Relaxed point defects in CsSmP2S6 (P21)

Each is one defect in a periodic cell, named by the atoms that it adds and removes. Nearby atoms may have rearranged, and its site needn't be the most stable one. Unless it was free, the lattice is the bulk crystal's, which may come from another functional.

P in place of one Sm atom (Cs6P13S36Sm5, charge -3, atomic moments summing to 0.5 μB), loosely relaxed in r2SCAN:
60
Lattice="6.6086 7.404 -0.4612 5.5503 0 10.658 13.2171 -7.404 -0.9224" pbc="T T T"
S 12.58 -6.642 -0.84
S 13.898 -3.015 -0.828
Sm 11.196 -2.171 -0.665
S 7.38 -3.071 -0.478
S 7.62 4.411 -0.473
Sm 4.77 -2.059 -0.293
Sm 1.927 1.831 -0.072
S 16.401 -0.805 0.662
P 12.22 -5.822 1.001
S 10.705 -4.499 0.991
P 11.877 1.581 0.963
S 10.446 3.069 1.021
S 9.412 -0.768 1.227
P 5.604 1.582 1.326
S 19.481 -1.567 1.413
S 4.178 3.043 1.375
S 3.054 -0.527 1.5
S 13.986 -5.173 1.72
P 18.036 -0.201 1.68
S 13.609 2.151 1.656
S 12.531 -1.482 1.863
S 7.386 2.167 1.99
P 11.101 -0.118 2.19
S 6.01 -1.582 2.353
P 4.729 -0.064 2.568
S 17.705 0.365 3.564
Cs 17.573 -3.296 3.951
S 10.876 0.415 4.099
Cs 11.005 -3.422 4.346
Cs 21.051 0.375 4.343
S 4.442 0.56 4.429
Cs 10.994 4 4.537
Cs 14.372 0.352 4.665
S 14.434 4.243 5.248
S 14.355 -3.097 5.277
Cs 7.72 0.428 5.399
S 7.676 4.293 5.838
S 19.039 2.178 6.598
P 20.552 -3.589 6.834
P 13.817 -3.844 7.04
P 14.208 3.63 7.122
S 17.607 -1.913 7.308
S 12.872 2.161 7.391
S 22.232 -0.317 7.54
S 11.399 -1.468 7.681
S 11.703 5.974 7.665
P 19.548 -1.912 8.015
S 6.198 2.163 7.978
S 15.555 -4.492 8.111
S 15.879 3.106 8.163
S 14.669 -0.841 8.35
P 13.125 -2.187 8.385
P 13.431 5.296 8.365
P 21.357 1.157 8.635
S 8.282 -0.679 8.845
S 9.089 3.362 8.785
S 17.288 0.734 9.762
Sm 14.265 1.541 9.999
S 11.366 0.716 10.142
Sm 10.459 5.481 10.296

P in place of one S atom (Cs6P13S35Sm6, charge +1), loosely relaxed in r2SCAN:
60
Lattice="6.6086 7.404 -0.4612 5.5503 0 10.658 13.2171 -7.404 -0.9224" pbc="T T T"
S 7.497 -2.928 -0.434
S 7.552 4.466 -0.396
Sm 4.736 -2.083 -0.291
Sm 4.818 5.342 -0.278
Sm 2.075 1.503 0.026
S 16.226 -0.626 0.531
P 12.135 -5.849 0.905
S 10.648 -4.439 0.873
P 12.122 1.564 0.854
S 10.615 2.952 0.926
S 9.613 -0.61 1.016
S 19.225 -1.586 1.408
P 5.5 1.559 1.419
S 13.88 2.204 1.544
S 4.022 2.986 1.47
S 13.886 -5.225 1.628
S 3.031 -0.703 1.624
P 17.877 -0.123 1.649
S 12.661 -1.616 1.666
P 11.337 -0.157 2.037
S 7.281 2.187 2.049
S 6.064 -1.585 2.329
P 4.719 -0.143 2.656
S 17.57 0.467 3.504
S 11.093 0.368 3.926
Cs 17.452 -3.319 3.967
Cs 20.952 0.23 4.304
Cs 10.981 -3.385 4.387
S 4.438 0.449 4.52
Cs 10.982 3.946 4.483
Cs 14.397 0.374 4.822
Cs 7.86 0.128 5.142
S 14.306 -3.179 5.263
S 14.378 4.119 5.309
S 7.604 3.722 5.691
S 19.361 2.143 6.957
P 14.05 -3.774 7.124
S 18.228 -1.276 7.063
P 14.087 3.582 7.185
S 12.713 2.159 7.483
S 19.152 -4.727 7.638
P 7.567 3.713 7.641
S 11.433 -1.494 7.721
S 11.516 5.917 7.725
P 19.955 -1.939 7.784
S 21.477 -0.621 7.944
S 15.742 -4.242 8.199
S 14.702 -0.674 8.301
S 15.75 3.066 8.265
P 13.222 -2.099 8.355
P 13.285 5.287 8.391
S 9.201 3.073 8.656
S 8.158 -0.687 8.797
P 19.408 -3.387 9.367
S 17.894 0.744 9.644
Sm 20.625 1.717 9.586
S 17.985 -6.738 9.739
Sm 16.783 -2.008 9.796
Sm 14 1.65 10.061
S 11.19 0.745 10.201

P in place of one S atom (Cs6P13S35Sm6, charge +3), loosely relaxed in r2SCAN:
60
Lattice="6.6086 7.404 -0.4612 5.5503 0 10.658 13.2171 -7.404 -0.9224" pbc="T T T"
Sm 14.948 1.57 -0.906
S 14.074 -3.052 -0.834
Sm 11.237 -2.019 -0.503
S 7.6 -3.01 -0.424
S 7.537 4.492 -0.426
Sm 4.839 5.361 -0.301
Sm 1.863 1.508 -0.045
S 16.206 -0.656 0.557
P 12.049 -5.839 0.926
P 12.045 1.596 0.933
S 10.593 3.017 0.909
S 10.525 -4.464 0.956
S 3.998 2.951 1.134
S 9.548 -0.553 1.171
P 5.521 1.552 1.242
S 19.198 -1.588 1.39
S 2.997 -0.626 1.469
S 13.817 -5.207 1.609
S 13.828 2.21 1.594
P 17.856 -0.127 1.675
S 12.585 -1.521 1.943
S 7.24 2.248 1.942
P 11.235 -0.046 2.223
S 5.981 -1.541 2.299
P 4.667 -0.054 2.535
Cs 16.506 -3.163 3.215
S 17.544 0.448 3.533
S 10.99 0.562 4.072
Cs 20.963 0.156 4.214
S 4.347 0.669 4.344
Cs 10.832 4.105 4.497
Cs 10.982 -3.398 4.585
Cs 14.326 0.454 4.879
Cs 7.702 0.294 5.131
S 14.296 4.197 5.251
S 7.307 4.13 5.625
P 17.388 -3.695 6.603
S 18.945 -5.107 7.026
P 14.133 -3.735 6.973
S 19.583 2.095 7.003
P 14.062 3.631 7.126
S 18.085 -1.688 7.232
S 12.727 2.177 7.461
P 7.365 3.586 7.486
S 11.618 -1.546 7.676
S 11.433 5.898 7.73
S 21.306 -0.781 7.864
P 19.952 -2.24 8.014
S 15.99 -4.18 8.118
S 15.757 3.146 8.189
P 13.374 -2.162 8.381
S 14.856 -0.74 8.381
S 8.95 2.785 8.379
P 13.245 5.307 8.358
S 8.079 -0.637 8.74
S 17.836 -6.669 9.723
S 17.813 0.69 9.735
Sm 14.024 1.691 10.003
S 11.305 0.675 10.068
Sm 10.309 -2.044 10.3

P in place of one S atom (Cs6P13S35Sm6, charge +5), loosely relaxed in r2SCAN:
60
Lattice="6.6086 7.404 -0.4612 5.5503 0 10.658 13.2171 -7.404 -0.9224" pbc="T T T"
Sm 17.592 -2.113 -1.123
S 14.155 -2.909 -0.872
Sm 15.099 1.487 -0.876
Sm 11.488 -1.889 -0.691
S 7.439 -2.883 -0.493
Sm 8.434 1.704 -0.486
S 7.3 4.54 -0.36
Sm 4.632 -1.968 -0.209
Sm 1.714 1.708 -0.105
S 16.051 -0.57 0.784
P 11.978 -5.767 0.897
S 10.506 -4.325 0.915
P 12.072 1.721 0.868
S 10.535 3.085 0.939
S 9.628 -0.507 1.034
S 19.072 -1.555 1.264
P 5.438 1.631 1.344
S 3.876 2.949 1.436
S 2.962 -0.542 1.544
S 13.825 2.409 1.53
S 13.747 -5.133 1.559
P 17.826 -0.043 1.706
S 12.692 -1.388 1.78
S 7.189 2.334 2
P 11.298 0.028 2.116
S 6.027 -1.524 2.22
P 4.695 -0.063 2.581
Cs 21.096 -0.291 3.591
S 17.728 0.51 3.589
Cs 17.566 -3.357 3.959
S 11.058 0.557 3.987
Cs 11.302 -3.349 4.32
Cs 14.46 0.201 4.504
S 4.501 0.5 4.452
Cs 11.087 4.064 4.476
Cs 7.841 0.363 5.192
S 14.632 4.035 5.218
S 7.755 3.983 5.739
P 15.413 -5.498 6.546
S 19.914 2.021 6.515
P 14.481 -3.613 6.806
P 14.414 3.157 6.912
S 19.244 -5.295 7.032
S 18.019 -1.51 7.264
S 12.783 2.226 7.402
S 11.443 -1.321 7.63
P 7.416 3.513 7.613
S 11.297 5.972 7.711
P 19.813 -2.158 7.873
S 21.284 -0.717 7.865
S 14.723 -0.607 8.318
S 15.856 2.998 8.259
S 15.808 -4.404 8.363
P 13.065 -1.641 8.638
S 7.998 -0.784 8.739
S 9.068 3.031 8.738
P 12.923 5.682 8.697
S 17.663 -6.641 9.704
S 17.875 0.879 9.655
S 11.243 0.78 10.136

P in place of one S atom (Cs6P13S35Sm6, charge -1), relaxed in r2SCAN:
60
Lattice="6.6086 7.404 -0.4612 5.5503 0 10.658 13.2171 -7.404 -0.9224" pbc="T T T"
Sm 17.795 -2.103 -1.225
P 14.24 -2.933 -0.792
Sm 11.5 -2.067 -0.804
S 7.485 -2.991 -0.434
S 7.428 4.403 -0.423
Sm 4.74 -2.06 -0.323
S 16.165 -0.602 0.611
P 12.095 -5.849 0.896
S 10.62 -4.421 0.906
P 12.106 1.584 0.89
S 10.604 2.984 0.926
S 9.64 -0.635 1.004
S 19.166 -1.592 1.382
P 5.499 1.544 1.353
S 3.999 2.934 1.385
S 3.002 -0.631 1.488
S 13.856 -5.256 1.61
S 13.872 2.217 1.565
P 17.857 -0.106 1.661
S 12.644 -1.54 1.865
S 7.268 2.174 2.033
P 11.277 -0.104 2.108
S 6.014 -1.593 2.3
P 4.666 -0.139 2.567
S 17.589 0.478 3.537
Cs 17.622 -3.391 4.045
S 10.961 0.498 3.969
Cs 20.954 0.28 4.331
Cs 11.013 -3.388 4.445
S 4.376 0.453 4.434
Cs 11.021 4.029 4.487
Cs 14.353 0.312 4.792
S 14.386 -3.216 5.287
Cs 7.754 0.344 5.305
S 14.398 4.19 5.308
S 7.793 4.156 5.704
S 19.37 2.139 6.953
P 14.106 -3.808 7.155
S 18.161 -1.485 7.219
P 14.087 3.598 7.172
S 12.766 2.119 7.421
P 7.496 3.624 7.598
S 11.514 -1.506 7.697
S 11.482 5.899 7.708
S 21.428 -0.676 7.805
S 6.134 2.17 7.868
P 19.929 -2.12 7.962
S 15.777 -4.316 8.221
S 15.758 3.092 8.251
P 13.287 -2.129 8.382
S 14.777 -0.729 8.354
P 13.24 5.267 8.398
S 9.179 3.047 8.637
S 8.129 -0.737 8.831
Sm 20.665 1.62 9.563
S 17.858 -6.714 9.711
S 17.887 0.758 9.688
Sm 14.025 1.638 10.054
S 11.29 0.702 10.155
Sm 7.36 1.724 10.498

P in place of one S atom (Cs6P13S35Sm6, charge +2, atomic moments summing to 0.5 μB), loosely relaxed in r2SCAN:
60
Lattice="6.6086 7.404 -0.4612 5.5503 0 10.658 13.2171 -7.404 -0.9224" pbc="T T T"
Sm 14.976 1.576 -0.939
S 14.022 -3.039 -0.848
Sm 11.255 -2.002 -0.55
S 7.597 -3.008 -0.421
S 7.519 4.478 -0.429
Sm 4.764 -2.069 -0.325
S 16.185 -0.662 0.515
P 12.045 -5.861 0.874
S 10.538 -4.458 0.903
S 10.599 3.004 0.942
P 12.059 1.588 0.953
S 4.012 2.934 1.145
S 9.554 -0.567 1.154
P 5.516 1.531 1.269
S 19.161 -1.613 1.376
S 2.989 -0.635 1.445
S 13.815 -5.252 1.565
P 17.836 -0.138 1.631
S 13.848 2.197 1.598
S 12.573 -1.548 1.947
S 7.236 2.228 1.975
P 11.233 -0.068 2.219
S 5.961 -1.556 2.344
P 4.63 -0.074 2.546
Cs 16.384 -3.173 3.201
S 17.505 0.455 3.485
S 10.958 0.531 4.07
Cs 20.898 0.11 4.229
S 4.283 0.646 4.351
Cs 10.837 4.084 4.544
Cs 10.982 -3.396 4.583
Cs 14.313 0.438 4.885
Cs 7.638 0.292 5.178
S 14.307 4.16 5.272
S 7.397 4.089 5.688
P 17.295 -3.348 6.49
S 19.26 -5.353 7.047
P 14.109 -3.685 6.966
S 19.589 2.118 7.013
P 14.071 3.602 7.152
S 18.063 -1.513 7.261
S 12.722 2.163 7.485
P 7.384 3.51 7.555
S 11.576 -1.536 7.702
S 11.508 5.932 7.697
S 21.3 -0.77 7.874
S 16.01 -4.065 8.003
P 19.927 -2.236 7.987
S 15.762 3.099 8.211
P 13.346 -2.142 8.388
S 14.82 -0.708 8.401
P 13.287 5.301 8.365
S 9.083 3.012 8.549
S 8.185 -0.715 8.757
S 17.817 -6.686 9.676
S 17.83 0.705 9.753
Sm 14.017 1.686 10.045
S 11.327 0.646 10.101
Sm 10.346 5.33 10.29
Sm 7.412 1.544 10.496

P in place of one S atom (Cs6P13S35Sm6, charge +4, atomic moments summing to 0.5 μB), loosely relaxed in r2SCAN:
60
Lattice="6.6086 7.404 -0.4612 5.5503 0 10.658 13.2171 -7.404 -0.9224" pbc="T T T"
Sm 17.708 -2.035 -1.099
S 14.031 -2.931 -0.937
Sm 15.062 1.708 -0.84
Sm 11.356 -1.853 -0.727
Sm 8.424 1.612 -0.564
S 7.509 -2.975 -0.465
S 7.329 4.54 -0.386
Sm 4.789 -1.973 -0.29
S 16.106 -0.495 0.729
P 12.051 -5.752 0.892
S 10.599 -4.31 0.921
P 12.047 1.721 0.878
S 10.516 3.089 0.863
S 9.589 -0.512 1.071
S 19.108 -1.532 1.349
P 5.446 1.646 1.295
S 3.906 3.002 1.412
S 13.835 -5.125 1.527
S 2.989 -0.556 1.459
S 13.771 2.39 1.629
P 17.851 -0.004 1.708
S 12.655 -1.395 1.767
S 7.205 2.324 1.947
P 11.28 0.028 2.119
S 6.044 -1.481 2.206
P 4.681 -0.044 2.527
S 17.682 0.593 3.575
Cs 21.055 -0.032 3.78
Cs 17.474 -3.367 4.014
S 11.057 0.57 3.993
Cs 11.248 -3.282 4.362
S 4.461 0.531 4.396
Cs 11.042 4.084 4.386
Cs 14.432 0.087 4.56
Cs 7.821 0.338 5.12
S 14.552 3.982 5.178
S 7.733 4.084 5.693
S 19.98 2.012 6.763
P 14.307 -3.446 6.919
P 14.346 3.094 6.872
S 17.983 -1.422 7.166
S 12.71 2.176 7.364
P 15.366 -6.18 7.507
P 7.434 3.551 7.556
S 11.452 -1.57 7.656
S 11.346 6.016 7.692
P 19.67 -2.199 7.819
S 6.114 2.086 7.888
S 21.198 -0.653 8.04
S 15.949 -3.983 8.107
S 15.799 2.92 8.197
S 14.691 -0.656 8.326
P 13.238 -2.114 8.354
S 8.057 -0.819 8.692
S 9.082 3.161 8.711
P 12.968 5.693 8.681
S 17.783 -6.64 9.699
S 17.888 0.883 9.675
S 11.204 0.819 10.08
Sm 7.358 1.71 10.516

S in place of one Cs atom (Cs5P12S37Sm6, charge +1), loosely relaxed in r2SCAN:
60
Lattice="6.6086 7.404 -0.4612 5.5503 0 10.658 13.2171 -7.404 -0.9224" pbc="T T T"
Sm 15.025 1.747 -0.943
S 14.062 -2.965 -0.835
Sm 11.283 -2.028 -0.621
S 7.49 -2.908 -0.333
S 10.56 3.022 0.917
P 12.275 -5.895 0.957
S 16.431 -0.741 0.987
P 12.054 1.621 0.966
S 10.712 -4.594 1.143
S 9.56 -0.563 1.142
S 3.97 2.996 1.149
P 5.453 1.558 1.241
S 2.952 -0.575 1.281
S 14.056 -5.229 1.499
P 18.303 -0.382 1.646
S 13.823 2.257 1.655
S 12.571 -1.517 1.951
S 7.195 2.206 1.957
S 6.338 5.59 2.118
S 5.905 -1.552 2.226
P 11.229 -0.047 2.216
P 4.554 -0.098 2.472
Cs 17.201 -3.611 3.664
S 18.376 -0.101 3.834
S 10.955 0.553 4.077
S 4.149 0.417 4.324
S 20.258 -0.674 4.419
Cs 10.834 4.125 4.462
Cs 11.102 -3.46 4.65
Cs 14.4 0.322 4.826
Cs 7.612 0.151 5.062
S 14.347 4.072 5.174
S 14.442 -3.146 5.456
S 7.276 4.673 5.575
P 20.466 -3.536 6.716
S 19.231 -5.076 6.758
S 19.419 2.15 7.078
P 14.068 3.57 7.065
P 14.149 -3.799 7.288
S 17.994 -1.342 7.413
S 12.721 2.13 7.395
S 11.489 5.976 7.621
S 11.556 -1.501 7.7
P 19.766 -1.933 8.066
S 21.327 -0.619 8.075
S 15.741 3.09 8.159
P 13.264 5.3 8.242
S 15.789 -4.278 8.439
S 14.784 -0.694 8.43
S 9.052 3.284 8.364
P 13.301 -2.111 8.453
S 8.147 -0.696 8.634
S 17.926 -6.709 9.729
S 17.855 0.749 9.788
S 11.256 0.728 10.049
Sm 14.018 1.664 10.008
S 13.051 4.447 10.09
Sm 10.266 -2.053 10.258
Sm 7.436 1.658 10.339
Sm 10.337 5.351 10.269

S in place of one Cs atom (Cs5P12S37Sm6, charge -1), loosely relaxed in r2SCAN:
60
Lattice="6.6086 7.404 -0.4612 5.5503 0 10.658 13.2171 -7.404 -0.9224" pbc="T T T"
S 14.164 -3.014 -0.879
Sm 11.417 -2.066 -0.728
Sm 8.537 1.681 -0.581
S 7.573 -2.944 -0.373
S 7.543 4.46 -0.44
Sm 4.834 -2.03 -0.311
S 16.18 -0.683 0.379
P 12.137 -5.87 0.845
S 10.649 -4.465 0.94
P 12.176 1.57 0.893
S 10.706 3.005 0.916
S 9.654 -0.581 1.048
S 19.233 -1.64 1.286
P 5.531 1.592 1.347
P 17.854 -0.239 1.427
S 4.03 2.983 1.351
S 13.896 -5.287 1.542
S 3.074 -0.618 1.459
S 13.957 2.166 1.561
S 12.628 -1.563 1.933
S 7.295 2.242 2.025
P 11.307 -0.073 2.14
S 6.066 -1.521 2.314
P 4.704 -0.072 2.591
S 17.215 0.24 3.321
S 10.979 0.602 3.966
Cs 17.666 -3.298 4.077
S 4.339 0.529 4.42
Cs 11.166 -3.681 4.55
S 18.85 0.466 4.452
Cs 10.967 4.202 4.464
Cs 14.24 0.349 4.951
Cs 7.753 0.306 5.242
S 14.438 4.147 5.284
S 14.478 -3.092 5.382
S 7.795 4.093 5.744
S 19.483 2.198 7.048
P 14.203 -3.759 7.213
P 14.156 3.602 7.162
S 18.097 -1.563 7.343
S 12.791 2.174 7.487
P 7.496 3.543 7.601
S 11.597 -1.483 7.727
S 11.585 5.916 7.657
S 21.385 -0.756 7.782
P 19.911 -2.162 7.91
S 6.16 2.086 7.917
S 15.826 3.099 8.242
S 15.866 -4.276 8.295
P 13.364 -2.098 8.432
S 14.842 -0.675 8.416
P 13.343 5.292 8.365
S 9.173 3.034 8.686
S 8.234 -0.719 8.793
Sm 20.694 1.657 9.541
S 17.887 -6.7 9.639
S 17.943 0.709 9.705
S 11.35 0.74 10.157
Sm 10.297 5.298 10.22
Sm 7.433 1.623 10.51

S in place of one Cs atom (Cs5P12S37Sm6, charge -3), loosely relaxed in r2SCAN:
60
Lattice="6.6086 7.404 -0.4612 5.5503 0 10.658 13.2171 -7.404 -0.9224" pbc="T T T"
S 13.978 -3.037 -0.901
Sm 11.285 -2.079 -0.766
S 7.553 4.501 -0.46
S 7.498 -2.974 -0.405
Sm 4.773 -1.866 -0.177
S 16.197 -0.647 0.441
P 12.071 -5.869 0.895
S 10.553 -4.469 0.92
P 12.104 1.572 0.898
S 9.587 -0.586 1.037
S 10.669 3.01 0.961
S 4.076 3.019 1.111
P 5.538 1.498 1.179
S 19.172 -1.642 1.271
S 3.012 -0.438 1.505
S 13.91 2.13 1.543
S 13.805 -5.217 1.602
P 17.846 -0.197 1.596
S 12.567 -1.577 1.878
S 7.3 2.247 1.87
P 11.241 -0.094 2.129
S 5.917 -1.445 2.421
P 4.611 0.146 2.822
S 17.517 0.297 3.473
Cs 17.41 -3.634 3.777
S 10.93 0.518 3.982
Cs 11.158 -3.61 4.47
Cs 10.808 4.251 4.61
Cs 14.316 0.407 4.827
S 3.885 0.357 4.927
S 22.56 -0.345 5.112
Cs 7.512 0.357 5.172
S 14.526 4.254 5.275
S 14.425 -3.056 5.358
S 7.471 4.014 5.664
S 19.412 2.135 6.906
P 14.124 -3.793 7.165
P 14.224 3.714 7.161
S 17.968 -1.537 7.265
S 12.869 2.254 7.396
P 7.319 3.525 7.554
S 11.575 6.041 7.586
S 11.52 -1.561 7.66
P 19.756 -2.177 7.896
S 21.233 -0.777 7.868
S 6.041 2.049 7.963
S 15.77 -4.319 8.262
S 15.862 3.192 8.281
P 13.271 -2.141 8.391
S 14.746 -0.706 8.368
P 13.352 5.383 8.361
S 9.059 3.111 8.574
S 8.273 -0.638 8.814
Sm 20.616 1.61 9.534
S 17.859 -6.669 9.686
S 17.853 0.706 9.702
S 11.434 0.733 9.908
Sm 14.045 1.735 10.02
Sm 10.301 5.361 10.184
Sm 7.432 1.651 10.517

S in place of one Cs atom (Cs5P12S37Sm6, charge -2, atomic moments summing to 0.6 μB), loosely relaxed in r2SCAN:
60
Lattice="6.6086 7.404 -0.4612 5.5503 0 10.658 13.2171 -7.404 -0.9224" pbc="T T T"
S 14.025 -3.007 -0.896
Sm 11.307 -2.071 -0.768
S 7.489 -2.981 -0.409
S 7.52 4.466 -0.442
Sm 4.765 -1.955 -0.246
S 16.189 -0.632 0.475
P 12.071 -5.867 0.89
S 10.564 -4.461 0.915
P 12.099 1.577 0.886
S 10.64 3.008 0.935
S 9.588 -0.586 1.034
P 5.511 1.558 1.222
S 4.021 2.997 1.232
S 19.168 -1.637 1.282
S 3.016 -0.517 1.514
S 13.892 2.161 1.535
S 13.819 -5.224 1.576
P 17.85 -0.18 1.613
S 12.57 -1.566 1.877
S 7.273 2.232 1.922
P 11.246 -0.084 2.125
S 6.007 -1.482 2.315
P 4.684 0.049 2.656
S 17.552 0.326 3.489
Cs 17.458 -3.503 3.93
S 10.945 0.55 3.97
Cs 11.111 -3.585 4.48
Cs 10.823 4.291 4.548
S 22.474 -0.141 4.805
Cs 14.327 0.403 4.802
S 4.124 0.421 4.948
Cs 7.629 0.347 5.203
S 14.44 4.214 5.273
S 14.382 -3.055 5.351
S 7.563 4.032 5.701
S 19.397 2.135 6.917
S 19.269 -5.335 7.039
P 14.104 -3.791 7.158
P 14.153 3.653 7.15
S 18.011 -1.526 7.265
S 12.807 2.195 7.413
P 7.36 3.53 7.581
S 11.565 5.96 7.643
S 11.498 -1.535 7.692
S 21.283 -0.765 7.84
P 19.799 -2.161 7.895
S 15.81 3.149 8.25
S 15.761 -4.3 8.254
P 13.261 -2.14 8.393
S 14.74 -0.71 8.373
P 13.314 5.323 8.374
S 9.072 3.082 8.635
S 8.207 -0.682 8.816
Sm 23.486 -2.054 9.321
Sm 20.622 1.618 9.53
S 17.841 -6.683 9.681
S 17.853 0.716 9.691
S 11.35 0.748 9.994
Sm 14.04 1.694 10.023
Sm 7.383 1.649 10.522

S in place of one Sm atom (Cs6P12S37Sm5, charge +1), loosely relaxed in r2SCAN:
60
Lattice="6.6086 7.404 -0.4612 5.5503 0 10.658 13.2171 -7.404 -0.9224" pbc="T T T"
Sm 17.991 -2.009 -1.131
S 14.111 -2.995 -0.842
Sm 11.325 -2.286 -0.78
S 7.48 -2.956 -0.38
S 7.515 4.44 -0.412
Sm 4.727 -2.01 -0.329
Sm 1.89 1.639 -0.089
S 16.272 -0.705 0.721
S 9.775 -0.509 0.816
P 12.119 -5.827 0.915
S 10.644 -4.455 0.895
S 10.62 3.019 0.867
P 12.213 1.781 1.087
P 5.522 1.576 1.332
S 19.36 -1.545 1.418
S 4.054 2.99 1.425
S 3.03 -0.61 1.525
S 13.919 -5.206 1.581
S 12.723 -1.491 1.732
P 17.946 -0.142 1.696
S 13.845 2.426 1.865
P 11.363 -0.072 2.042
S 7.315 2.162 1.988
S 6.051 -1.57 2.262
P 4.722 -0.101 2.563
S 17.7 0.476 3.574
S 10.973 0.426 3.906
Cs 17.548 -3.331 4.006
Cs 10.855 -3.33 4.216
Cs 21.093 0.254 4.265
S 4.476 0.491 4.431
Cs 11.033 4.018 4.467
Cs 14.408 0.22 4.778
S 14.14 -3.471 5.323
Cs 7.801 0.38 5.305
S 14.413 4.218 5.303
S 7.783 4.187 5.781
S 19.264 2.046 7.079
P 14.101 3.608 7.149
P 14.168 -3.845 7.247
S 18.071 -1.536 7.301
S 12.769 2.133 7.394
S 11.485 -1.593 7.648
P 7.523 3.593 7.642
S 11.495 5.898 7.711
S 6.146 2.174 7.937
P 19.854 -2.15 7.967
S 21.289 -0.701 7.963
S 15.803 -4.47 8.151
S 14.753 -0.818 8.311
S 15.758 3.095 8.261
P 13.222 -2.164 8.424
P 13.265 5.285 8.389
S 9.169 3.112 8.742
S 8.143 -0.703 8.811
S 19.797 1.502 8.98
S 17.944 -6.701 9.727
S 18.017 0.85 9.701
Sm 13.956 1.674 10.01
S 11.246 0.746 10.117

S in place of one Sm atom (Cs6P12S37Sm5, charge +3), loosely relaxed in r2SCAN:
60
Lattice="6.6086 7.404 -0.4612 5.5503 0 10.658 13.2171 -7.404 -0.9224" pbc="T T T"
S 14.161 -2.978 -0.989
S 12.316 0.952 -0.848
Sm 8.343 1.698 -0.532
S 7.513 4.474 -0.409
S 7.426 -2.822 -0.154
Sm 4.646 -2.022 -0.242
S 10.468 -4.446 0.037
S 16.136 -0.68 0.464
P 12.088 -5.961 0.562
S 9.75 -0.488 0.912
S 10.544 3.046 1.018
P 12.138 1.809 1.224
S 19.184 -1.473 1.314
S 13.667 -5.086 1.366
P 5.419 1.596 1.366
S 3.93 3.004 1.39
S 2.896 -0.557 1.546
P 17.744 -0.093 1.495
S 12.712 -1.478 1.764
S 13.805 2.43 1.942
S 7.178 2.237 2.054
P 11.328 -0.07 2.15
S 5.905 -1.531 2.357
P 4.573 -0.051 2.616
S 17.484 0.708 3.275
Cs 17.62 -3.314 3.913
S 10.969 0.34 4.035
Cs 20.87 0.185 4.114
Cs 11.123 -3.282 4.449
S 4.311 0.54 4.477
Cs 11.097 3.926 4.56
Cs 14.399 0.232 4.866
Cs 7.693 0.228 5.223
S 14.53 4.067 5.339
S 7.802 4.113 5.64
S 14.592 -3.628 5.8
S 18.186 -1.402 7.18
P 14.156 3.524 7.192
S 19.425 1.938 7.292
S 12.775 2.104 7.473
P 7.52 3.546 7.498
S 11.537 5.799 7.615
P 14.165 -3.87 7.683
S 11.526 -1.629 7.744
P 19.937 -2.145 7.815
S 21.475 -0.814 7.786
S 6.115 2.162 7.832
S 14.735 -0.752 8.395
S 15.769 3.045 8.379
P 13.302 5.252 8.366
S 16.077 -4.357 8.616
S 9.182 3.021 8.574
P 13.216 -2.078 8.666
S 8.172 -0.737 8.752
S 19.767 1.248 9.202
S 18.009 -6.879 9.47
Sm 17.085 -1.874 9.831
S 11.169 0.754 10.165
Sm 10.264 5.238 10.296
Sm 7.487 1.622 10.419

S in place of one Sm atom (Cs6P12S37Sm5, charge -1), loosely relaxed in r2SCAN:
60
Lattice="6.6086 7.404 -0.4612 5.5503 0 10.658 13.2171 -7.404 -0.9224" pbc="T T T"
S 14.122 -2.986 -0.921
S 7.392 -2.809 -0.38
S 7.494 4.394 -0.449
Sm 4.701 -2.072 -0.3
S 16.293 -0.717 0.628
S 10.65 -4.506 0.656
P 12.249 -6.003 0.845
P 11.938 1.642 1.029
S 10.394 3.02 1.023
S 9.494 -0.717 1.081
S 19.338 -1.634 1.408
P 5.481 1.555 1.354
S 3.999 2.984 1.387
S 2.949 -0.585 1.48
S 13.891 -5.179 1.582
P 17.942 -0.224 1.652
S 12.541 -1.546 1.819
S 13.557 2.32 1.885
S 7.245 2.169 2.034
P 11.137 -0.127 2.157
S 5.917 -1.582 2.366
P 4.606 -0.096 2.583
S 17.673 0.486 3.484
Cs 17.623 -3.361 3.964
S 10.859 0.29 4.077
Cs 20.97 0.24 4.434
S 4.286 0.529 4.433
Cs 11.058 -3.377 4.538
Cs 11.038 3.861 4.491
Cs 14.355 0.361 4.719
Cs 7.628 0.26 5.254
S 14.41 4.165 5.281
S 14.507 -3.11 5.402
S 7.76 4.069 5.709
S 19.255 2.194 6.848
P 14.115 3.581 7.149
P 13.918 -3.749 7.183
S 18.185 -1.472 7.207
S 12.784 2.113 7.417
P 7.47 3.531 7.593
S 11.461 -1.408 7.68
S 11.502 5.844 7.667
S 21.471 -0.835 7.815
P 19.955 -2.146 7.879
S 6.122 2.084 7.896
S 15.786 -4.269 8.174
S 15.788 3.083 8.217
S 14.754 -0.715 8.311
P 13.189 -2.055 8.446
P 13.272 5.247 8.365
S 9.168 3.013 8.638
S 8.148 -0.739 8.792
S 18.073 -6.836 9.68
S 15.121 -5.389 9.818
S 17.657 0.895 9.794
Sm 17.004 -1.797 9.855
Sm 14.108 1.584 10.039
S 11.252 0.721 10.163
Sm 10.278 5.271 10.326
Sm 7.486 1.646 10.481
